Relaxed crystal structures

Tl2Mo3Te3 (P-6m2), relaxed in r2SCAN+rVV10:
{"group": "P-6m2", "cell": {"a": 10.521, "c": 4.574}, "sites": [["Tl", "1a", 0, 0, 0], ["Tl", "3k", 0.2128, 0.7872, 0.5], ["Mo", "3j", 0.7499, 0.2501, 0], ["Mo", "3k", 0.5831, 0.4169, 0.5], ["Te", "3j", 0.4861, 0.5139, 0], ["Te", "3k", 0.8485, 0.1515, 0.5]]}

Na2Mo3As3 (P-6m2), relaxed in r2SCAN+rVV10:
{"group": "P-6m2", "cell": {"a": 9.339, "c": 4.402}, "sites": [["Na", "1a", 0, 0, 0], ["Na", "3k", 0.2059, 0.7941, 0.5], ["Mo", "3j", 0.7668, 0.2332, 0], ["Mo", "3k", 0.5702, 0.4298, 0.5], ["As", "3j", 0.4778, 0.5222, 0], ["As", "3k", 0.856, 0.144, 0.5]]}

Hg2Mo3Te3 (P-6m2), relaxed in r2SCAN+rVV10:
{"group": "P-6m2", "cell": {"a": 10.591, "c": 4.563}, "sites": [["Hg", "1a", 0, 0, 0], ["Hg", "3k", 0.2, 0.8, 0.5], ["Mo", "3j", 0.7509, 0.2491, 0], ["Mo", "3k", 0.5844, 0.4156, 0.5], ["Te", "3j", 0.4898, 0.5102, 0], ["Te", "3k", 0.8446, 0.1554, 0.5]]}

Hg2Mo3Te3 (Cmcm), relaxed in r2SCAN+rVV10:
{"group": "Cmcm", "cell": {"a": 14.372, "b": 12.387, "c": 4.58}, "sites": [["Hg", "8g", 0.1128, 0.5729, 0.25], ["Mo", "4c", 0, 0.8777, 0.25], ["Mo", "8g", 0.0923, 0.0613, 0.25], ["Te", "4c", 0, 0.2612, 0.25], ["Te", "8g", 0.1945, 0.8659, 0.25]]}

Tl2Mo3Te3 (Cmcm), relaxed in r2SCAN+rVV10:
{"group": "Cmcm", "cell": {"a": 14.965, "b": 12.321, "c": 4.558}, "sites": [["Tl", "8g", 0.1383, 0.6067, 0.25], ["Mo", "4c", 0, 0.8749, 0.25], ["Mo", "8g", 0.0876, 0.0612, 0.25], ["Te", "4c", 0, 0.2715, 0.25], ["Te", "8g", 0.191, 0.8663, 0.25]]}

Hg2Mo3Te3 (Cmcm), relaxed in r2SCAN+rVV10:
{"group": "Cmcm", "cell": {"a": 16.546, "b": 10.965, "c": 4.564}, "sites": [["Hg", "8g", 0.1528, 0.5749, 0.25], ["Mo", "4c", 0, 0.8617, 0.25], ["Mo", "8g", 0.0796, 0.071, 0.25], ["Te", "4c", 0, 0.2973, 0.25], ["Te", "8g", 0.1712, 0.8517, 0.25]]}

Hg2Mo3Te3 (Cmcm), relaxed in r2SCAN+rVV10:
{"group": "Cmcm", "cell": {"a": 9.214, "b": 20.664, "c": 4.555}, "sites": [["Hg", "8g", 0.341, 0.2229, 0.25], ["Mo", "4c", 0, 0.9261, 0.25], ["Mo", "8g", 0.1441, 0.0366, 0.25], ["Te", "4c", 0, 0.1562, 0.25], ["Te", "8g", 0.3038, 0.9203, 0.25]]}

Cs2Mo3Sb3 (P-6m2), relaxed in r2SCAN+rVV10:
{"group": "P-6m2", "cell": {"a": 11.418, "c": 4.549}, "sites": [["Cs", "1a", 0, 0, 0], ["Cs", "3k", 0.206, 0.794, 0.5], ["Mo", "3j", 0.7474, 0.2526, 0], ["Mo", "3k", 0.5885, 0.4115, 0.5], ["Sb", "3j", 0.5023, 0.4977, 0], ["Sb", "3k", 0.8331, 0.1669, 0.5]]}
